Relaxed structures: amorphous Si50Mg34Al16 oxide

A learned potential made each cell by melting and quenching, and DFT then relaxed it at 0 K.

A cell of the glass, with its volume free (Al6Mg13O60Si19), relaxed in r2SCAN+rVV10:
98
Lattice="10.5838 0 0 0 10.5838 0 0 0 10.5838" pbc="T T T"
O 10.486 1.879 0.204
O 5.365 4.907 0.217
Si 2.483 6.787 0.229
O 2.524 0.623 0.339
O 8.22 3.412 0.295
Mg 9.125 5.153 0.295
O 8.158 0.764 0.383
Al 1.6 2.096 0.439
Mg 6.231 3.128 0.43
O 1.607 8.138 0.494
O 9.613 9.051 0.916
O 10.533 6.386 1.032
Mg 5.3 10.485 1.147
Si 8.386 10.027 1.326
O 2.899 5.946 1.482
O 6.931 9.322 1.522
O 5.247 1.811 1.614
O 1.992 2.479 2.127
Mg 4.618 5.742 2.229
Mg 0.829 8.628 2.282
O 8.912 5.14 2.353
O 4.012 9.925 2.448
O 0.721 10.557 2.491
Mg 2.575 0.619 2.591
Si 10.36 5.938 2.574
O 6.823 3.357 2.726
O 6.55 5.933 2.685
O 8.68 0.1 2.858
O 0.77 4.743 2.932
Mg 6.599 7.879 2.869
Si 5.552 2.357 3.106
O 4.7 7.526 3.093
O 10.207 2.344 3.185
Si 1.008 3.192 3.183
Si 7.53 4.774 3.156
Si 10.157 0.714 3.312
Si 3.776 8.757 3.533
O 4.371 3.418 3.64
O 10.504 7.171 3.584
O 2.231 8.372 3.673
O 5.773 1.176 4.168
O 1.782 3.162 4.596
Mg 7.497 0.202 4.697
O 2.654 0.558 4.651
O 7.931 4.694 4.695
O 6.85 8.633 4.657
O 10.306 0.318 4.856
Si 3.306 3.646 4.883
Mg 1.293 7.48 5.083
O 4.359 9.199 5.07
O 8.186 2.005 5.209
O 3.252 5.189 5.264
Mg 4.401 0.705 5.549
Al 1.295 0.139 5.62
Si 5.61 8.273 5.635
Si 7.82 3.463 5.77
O 5.09 6.861 6.147
O 3.673 2.709 6.172
O 1.145 9.104 6.324
O 8.35 10.237 6.449
Mg 9.515 1.306 6.524
O 6.504 3.596 6.617
O 9.239 3.737 6.684
Al 3.713 5.972 6.743
O 0.919 1.327 6.891
O 2.318 7.074 7.014
O 5.986 8.944 7.109
O 5.475 0.865 7.223
Al 2.201 2.436 7.282
Si 7.58 9.317 7.465
O 1.718 4.084 7.628
Mg 5.089 2.896 7.679
O 8.183 7.809 7.667
Si 1.626 8.416 7.74
O 4.384 5.117 8.214
Si 9.027 3.899 8.263
O 2.865 9.297 8.418
O 3.21 1.674 8.451
O 7.912 5.083 8.505
Si 5.998 0.652 8.726
O 8.881 2.302 8.71
O 0.372 8.242 8.727
Mg 4.77 8.516 8.727
Si 7.799 6.696 8.776
O 7.283 10.186 8.822
Si 1.349 4.518 9.131
O 6.193 6.903 9.114
O 10.249 4.504 9.192
Al 3.151 0.229 9.373
O 6.056 2.122 9.361
Si 4.972 5.83 9.563
O 1.713 6.025 9.57
O 4.912 10.315 9.687
O 8.77 6.942 10.026
O 3.956 7.113 9.973
O 1.98 3.539 10.194
Si 8.971 2.059 10.386
Al 10.403 7.831 10.382

A cell of the glass, with its volume free (Al6Mg13O60Si19), relaxed in r2SCAN+rVV10:
98
Lattice="10.6976 0 0 0 10.6976 0 0 0 10.6976" pbc="T T T"
Mg 5.186 2.574 0.062
Si 8.383 1.625 0.196
O 4.044 7.221 0.32
O 8.465 5.626 0.414
O 8.095 0.039 0.452
O 0.753 4.553 0.76
Al 1.6 3.027 1.049
O 3.446 3.289 1.138
Si 1.037 6.066 1.099
O 1.336 1.234 1.396
O 3.325 9.931 1.352
O 8.652 2.42 1.623
O 5.966 3.221 1.79
Al 8.774 6.566 1.844
Si 3.846 6.67 1.833
O 8.362 8.282 1.792
O 10.55 6.881 1.854
Si 7.986 9.883 1.918
O 4.854 5.453 2.092
O 2.342 6.163 2.097
Si 2.31 0.194 2.161
Si 4.521 3.887 2.214
Al 7.582 3.567 2.498
O 6.539 10.167 2.501
Mg 10.452 8.778 2.725
O 9.311 10.44 2.719
Mg 10.312 1.435 2.778
Mg 4.738 9.817 2.83
O 0.969 3.099 2.93
O 8.179 5.273 2.919
O 3.537 0.976 3.038
O 4.189 7.754 2.985
O 1.333 10.056 3.164
O 4.081 3.527 3.716
O 7.427 3.31 4.228
Si 3.762 2.04 4.281
O 9.889 7.75 4.324
Si 1.078 3.026 4.542
Si 3.561 7.845 4.54
Al 7.945 4.981 4.686
O 1.976 7.663 4.726
O 3.942 9.433 4.683
O 10.498 2.002 4.87
O 2.338 2.055 5.051
Mg 1.682 9.623 5.081
O 4.948 1.529 5.21
Mg 0.401 6.247 5.224
O 1.243 4.406 5.34
O 6.826 6.087 5.384
O 4.339 6.878 5.539
Si 9.379 8.674 5.524
O 7.839 9.251 5.524
Mg 6.847 2.148 5.703
O 9.373 5.072 5.681
O 10.466 9.937 5.658
Al 10.186 0.917 6.233
Mg 4.396 10.571 6.177
Si 5.658 6.464 6.378
O 8.454 0.846 6.463
O 2.595 10.066 6.821
Si 7.539 10.254 6.775
O 9.411 7.779 6.87
O 6.086 0.216 7.04
O 7.63 3.251 7.06
Al 9.007 4.313 7.205
O 5.231 5.15 7.242
Mg 1.497 4.558 7.319
O 0.827 6.384 7.26
O 5.963 7.723 7.388
O 0.356 1.324 7.696
O 3.143 3.495 7.804
Si 10.579 7.476 7.957
O 10.474 3.752 8.067
O 0.598 8.898 8.211
O 7.758 9.527 8.23
Si 2.041 9.586 8.265
Si 4.2 4.583 8.365
O 8.191 5.19 8.532
Si 6.581 8.43 8.725
Mg 6.918 3.728 8.76
Mg 2.885 1.803 8.892
Si 0.105 2.373 8.922
O 3.246 5.804 8.867
O 3.07 8.42 8.905
Mg 6.268 0.461 9.125
O 2.22 0.027 9.344
O 9.843 7.043 9.324
O 5.176 4.045 9.513
O 5.58 9.367 9.534
O 4.551 1.171 9.673
Si 8.46 6.292 9.67
O 7.226 7.332 9.673
Si 2.961 7.082 9.795
O 9.62 1.875 9.9
O 1.405 2.646 9.86
O 7.085 2.141 10.035
Mg 3.885 10.061 10.213
O 1.514 6.937 10.482

A cell of the glass, with its volume free (Al6Mg13O60Si19), relaxed in r2SCAN+rVV10:
98
Lattice="10.7291 0 0 0 10.7291 0 0 0 10.7291" pbc="T T T"
O 5.961 7.925 0.008
O 8.555 1.549 0.1
O 0.351 2.181 0.053
Si 2.354 6.014 0.097
O 8.418 6.939 0.206
Si 6.879 6.547 0.331
O 0.941 6.939 0.271
O 6.455 3.204 0.377
O 3.589 7.008 0.442
O 4.175 9.638 0.442
Mg 0.186 4.095 0.807
Si 4.587 8.167 0.931
O 2.115 0.375 0.953
O 2.167 4.74 1.057
Al 7.801 2.542 1.267
Si 0.898 1.357 1.357
O 8.911 3.842 1.894
O 6.676 6.31 1.902
Si 0.554 7.103 1.873
O 10.457 0.554 2.125
O 10.15 8.198 2.053
Mg 8.244 7.675 2.23
O 10.603 5.619 2.263
O 1.275 2.489 2.455
O 4.916 8.035 2.492
O 7.019 1.73 2.649
O 1.875 7.5 2.627
O 4.082 2.42 2.79
Mg 2.709 3.9 2.875
O 8.188 9.518 2.858
Al 9.914 9.76 2.874
Si 9.382 4.849 3.076
O 4.553 10.527 3.084
Al 5.785 2.782 3.285
Al 5.637 5.854 3.301
O 3.89 5.575 3.391
Mg 6.78 10.648 3.379
O 6.353 4.308 3.598
Si 3.91 1.095 3.744
O 8.61 6.113 3.789
Mg 0.616 1.181 3.95
Al 2.766 6.809 3.935
Al 4.779 8.945 3.994
O 0.21 9.979 4.248
O 9.951 3.915 4.261
O 2.57 0.747 4.561
O 6.296 6.91 4.584
O 3.331 8.293 4.737
O 5.197 1.684 4.76
O 1.506 5.929 4.777
O 6.042 9.655 4.914
O 2.266 3.365 5.028
Mg 1.838 9.533 5.066
Si 7.759 6.613 5.172
O 10.722 1.817 5.717
Si 10.134 3.319 5.733
Si 1.824 4.719 5.772
O 8.651 7.814 5.768
Si 5.637 1.932 6.342
O 6.047 3.485 6.336
Mg 2.127 1.682 6.353
O 8.661 3.13 6.419
O 7.752 5.518 6.383
O 0.389 4.29 6.621
O 6.844 0.982 6.804
O 2.909 5.185 6.841
Mg 6.182 9.838 6.768
O 2.007 10.193 6.934
Mg 8.921 1.119 7.027
Si 7.411 4.07 6.964
O 9.446 10.014 7.08
O 4.255 1.682 7.177
Si 8.815 8.529 7.255
O 2.478 7.727 7.661
O 7.29 8.62 7.822
Si 2.98 9.266 7.875
O 4.577 9.426 7.871
Si 3.261 6.287 7.962
O 4.803 6.513 8.049
O 2.188 2.594 8.198
O 9.908 7.829 8.242
Mg 0.235 9.611 8.399
O 9.907 1.958 8.493
Mg 0.474 3.51 8.627
O 7.302 3.837 8.551
Si 3.701 2.292 8.651
Mg 5.737 7.968 8.722
O 4.718 3.465 9.103
O 2.502 5.648 9.27
O 2.321 9.679 9.362
Si 6.156 3.937 9.73
Mg 9.954 6.573 9.733
O 3.781 1.124 9.771
O 10.45 4.754 9.814
Si 9.858 1.264 9.958
O 10.374 10.501 9.954
O 6.189 5.521 10.061
Si 3.075 10.593 10.499

A cell of the glass, with its volume free (Al6Mg13O60Si19), relaxed in r2SCAN+rVV10:
98
Lattice="10.6813 0 0 0 10.6813 0 0 0 10.6813" pbc="T T T"
O 0.992 10.444 0.085
Mg 8.69 1.208 0.213
Si 7.61 5.354 0.225
Si 1.15 1.387 0.331
O 4.51 6.271 0.364
Mg 9.183 7.995 0.381
O 10.414 2.122 0.454
O 8.168 9.95 0.48
Mg 2.645 6.586 0.609
O 0.113 6.913 0.915
O 2.873 8.646 0.919
O 7.852 2.554 1.227
O 4.242 3.548 1.209
O 5.493 8.989 1.33
Mg 9.591 3.59 1.588
O 1.83 1.51 1.796
O 7.713 5.325 1.88
Si 4.056 9.062 2.019
O 8.137 7.939 2.096
Mg 7.173 9.665 2.33
O 2.101 6.077 2.381
Si 0.48 6.348 2.381
O 3.679 10.542 2.545
Si 7.494 2.307 2.782
Si 4.517 3.463 2.778
O 10.373 4.97 2.805
Si 7.651 6.646 2.843
O 7.673 0.739 3.141
Si 2.733 1.056 3.059
O 6.041 2.984 3.163
O 3.89 7.952 3.222
O 0.182 7.593 3.437
O 3.455 2.44 3.506
O 8.773 3.078 3.488
O 4.272 4.852 3.587
O 6.281 6.705 3.639
Al 3.219 6.288 3.808
O 8.73 6.382 4.111
O 5.942 9.521 4.241
Al 9.177 4.575 4.346
O 1.952 0.661 4.433
Al 5.296 7.934 4.411
O 8.766 9.036 4.411
Si 9.625 7.754 4.463
Mg 8.737 0.195 4.791
Mg 5.698 5.141 4.966
O 1.916 6.305 4.961
O 4.702 1.021 5.266
O 7.536 4.527 5.32
O 4.446 6.777 5.37
Si 5.745 10.566 5.532
O 1.63 8.945 5.606
O 10.336 4.478 5.659
Si 1.245 10.541 5.737
O 10.408 0.273 5.752
Mg 3.128 1.952 5.826
Si 1.273 7.399 5.89
O 7.217 0.41 5.998
O 10.276 7.403 5.988
O 4.621 4.388 6.557
O 5.173 9.538 6.722
O 1.546 2.97 6.811
Si 10.673 3.415 6.809
Al 7.842 4.023 6.916
O 7.127 7.775 6.87
O 2.136 0.39 6.989
O 9.145 2.73 6.992
Mg 3.954 6.232 7.157
O 1.888 6.885 7.361
Mg 7.748 1.427 7.474
Mg 8.848 7.45 7.61
O 4.06 1.999 7.741
O 6.551 3.058 7.705
Si 5.935 8.457 7.68
Si 4.937 3.373 7.782
O 8.427 5.295 7.968
O 0.074 4.033 8.421
O 4.904 7.412 8.378
Al 2.907 0.886 8.468
Mg 2.102 3.736 8.824
O 10.362 6.545 8.8
Si 1.284 6.807 8.88
O 4.177 4.116 9.048
Si 9.655 5.077 8.983
O 8.18 0.665 9.097
O 9.086 8.759 9.066
O 6.478 9.245 9.082
O 1.542 8.234 9.524
Si 7.967 9.806 9.53
O 3.313 10.234 9.498
O 2.005 5.606 9.643
O 2.004 1.936 9.699
O 6.506 4.403 10.32
Si 2.203 9.453 10.328
O 7.553 6.868 10.396
Mg 5.666 7.699 10.364
O 9.138 4.725 10.482
Al 4.822 4.619 10.641

A cell of the glass, with its volume free (Al6Mg13O60Si19), relaxed in r2SCAN+rVV10:
98
Lattice="10.5816 0 0 0 10.5816 0 0 0 10.5816" pbc="T T T"
O 8.716 4.406 0.126
Si 9.583 0.446 0.292
Al 5.052 0.631 0.34
Si 7.2 4.497 0.633
O 9.132 7.775 0.638
O 1.234 2.701 0.737
Si 1.836 6.302 0.734
O 3.393 1.01 0.753
O 5.516 7.58 0.933
O 0.232 10.226 0.943
O 1.461 7.85 0.956
O 8.795 1.556 1.162
Mg 9.423 5.878 1.234
O 6.719 3.214 1.451
O 6.273 0.642 1.597
O 7.27 5.81 1.652
Al 10.533 8.457 1.66
Si 7.341 1.782 1.849
O 2.244 5.452 2.028
Mg 1.754 0.894 2.136
Si 6.123 6.854 2.269
Mg 1.5 3.716 2.369
O 10.345 6.858 2.681
O 9.528 9.284 2.901
O 10.234 4.31 2.964
O 4.991 6.194 3.166
O 2.469 2.345 3.344
O 7.729 2.091 3.416
O 0.022 1.139 3.492
O 6.749 7.818 3.459
O 1.455 9.585 3.616
Mg 3.099 5.941 3.718
Si 10.488 5.709 3.818
Si 10.453 10.183 3.921
O 5.014 2.095 3.984
Mg 9.593 2.721 4.005
O 3.552 7.88 4.303
Mg 8.506 8.262 4.305
Si 6.512 1.958 4.548
Si 3.553 2.708 4.486
O 3.605 4.312 4.687
O 1.259 5.645 4.673
O 9.162 6.069 4.742
Al 5.312 7.442 4.693
Si 2.614 9.128 4.737
O 6.877 0.422 4.962
O 3.499 10.408 5.066
O 9.807 9.713 5.291
O 6.813 3.18 5.515
O 9.856 3.582 5.745
O 5.435 6.249 5.973
O 5.837 8.769 5.956
O 3.298 2.259 6.055
O 1.758 8.63 6.056
O 8.286 7.753 6.306
Si 6.453 10.212 6.315
Mg 4.376 4.71 6.42
Si 9 6.293 6.371
Al 3.783 0.663 6.587
Mg 1.186 4.918 6.563
Al 7.126 3.872 7.04
O 5.482 0.717 7.072
O 10.456 1.441 7.071
O 10.438 6.255 7.075
Mg 9.382 9.283 7.087
Si 9.783 2.928 7.206
O 7.862 5.437 7.168
Mg 6.504 7.25 7.247
O 7.674 10.18 7.394
O 2.961 5.53 7.556
Si 1.996 9.099 7.584
O 3.24 10.044 7.741
O 8.231 2.7 7.802
O 5.527 3.757 7.804
O 0.651 9.907 8.091
O 0.139 3.805 8.195
Si 0.622 0.937 8.41
Mg 7.048 1.104 8.446
O 2.032 7.741 8.51
Si 3.252 6.611 8.712
O 9.51 8.153 8.716
O 2.008 1.561 8.81
O 4.737 7.355 8.787
Mg 0.214 6.754 8.903
Si 5.213 3.43 9.386
O 7.051 7.907 9.395
O 10.108 1.311 9.588
O 5.787 1.905 9.743
O 3.695 3.462 9.814
Si 8.516 8.474 9.902
Si 5.536 8.183 10.017
O 5.22 9.732 10.016
Mg 10.47 3.644 10.145
O 6.081 4.657 10.067
O 3.039 6.149 10.228
O 8.396 10.081 10.221
Al 2.601 2.214 10.317
O 0.494 5.633 10.556

A cell of the glass, with its volume free (Al6Mg13O60Si19), relaxed in r2SCAN+rVV10:
98
Lattice="10.6518 0 0 0 10.6518 0 0 0 10.6518" pbc="T T T"
O 2.954 1.967 0.215
Mg 3.147 5.986 0.277
O 1.99 4.248 0.421
O 10.123 4.098 0.485
O 5.707 2.037 0.612
Si 9.486 2.638 0.706
Mg 9.258 8.902 0.743
O 0.618 8.7 0.867
Al 4.219 1.083 1.053
Si 6.642 3.269 1.054
O 6.364 7.094 1.118
O 10.531 1.718 1.506
O 8.118 2.759 1.558
Mg 1.806 2.571 1.686
O 5.545 10.53 1.82
O 5.999 4.329 2.055
O 3.91 6.304 2.096
Al 5.624 6.011 2.294
Si 0.563 8.285 2.45
O 3.306 1.298 2.617
O 9.61 8.515 2.633
O 1.23 6.877 2.757
Si 6.068 0.038 3.311
Mg 10.232 1.746 3.44
Al 2.745 6.32 3.4
O 6.887 1.431 3.523
O 1.313 9.345 3.457
O 1.248 2.593 3.681
O 7.006 9.495 3.781
O 2.607 4.741 4.019
O 6.106 6.264 4.014
Si 3.509 1.065 4.2
Mg 8.882 9.301 4.197
O 4.813 0.12 4.361
O 9.012 2.607 4.595
Si 7.464 2.324 4.731
Si 2.121 3.435 4.735
O 10.256 0.137 4.775
O 6.391 3.526 4.931
O 3.177 7.135 4.929
Si 1.077 10.001 4.917
O 3.52 2.512 5.012
O 2.387 0.295 5.127
Mg 6.447 8.222 5.122
Si 6.311 5.135 5.184
O 8.345 7.895 5.309
O 7.696 5.453 5.937
O 4.84 5.144 5.99
O 7.535 1.399 6.137
O 10.329 6.251 6.109
O 1.456 3.679 6.188
Si 8.81 6.649 6.186
O 0.96 9.057 6.214
Si 3.964 6.559 6.258
Mg 1.347 7.094 6.309
Mg 9.572 1.387 6.354
O 5.253 7.54 6.569
Mg 4.728 3.216 6.827
O 6.556 9.702 6.825
O 5.045 1.264 6.854
Si 6.458 0.635 7.122
Mg 3.155 0.926 7.387
O 1.091 1.315 7.371
O 9.818 3.04 7.373
O 2.857 6.471 7.383
Si 0.79 2.946 7.492
O 8.387 7.088 7.728
Al 5.533 8.71 7.845
Mg 0.454 9.965 7.938
O 9.367 0.144 8.016
O 6.309 3.862 7.955
O 3.35 2.723 8.115
O 4.009 9.571 8.058
Mg 8.469 3.841 8.549
O 6.963 0.852 8.706
O 1.161 3.735 8.92
O 10.563 8.092 8.881
Si 9.398 6.96 8.957
O 9.828 5.398 9.119
O 6.186 6.225 9.201
Si 8.521 0.642 9.269
Si 5.838 4.627 9.287
O 1.791 9.762 9.325
O 6.203 8.685 9.518
Si 3.374 9.446 9.564
Al 2.965 3.284 9.723
O 9.039 2.116 9.831
O 4.326 4.564 9.883
Al 1.326 8.061 10.03
Si 0.608 4.796 10.157
Si 6.751 7.319 10.247
O 3.176 7.939 10.177
O 7.034 4.1 10.314
O 1.205 6.316 10.265
O 8.434 7.417 10.263
O 4.248 10.447 10.44
O 8.301 10.364 10.576
Mg 6.247 10.49 10.591
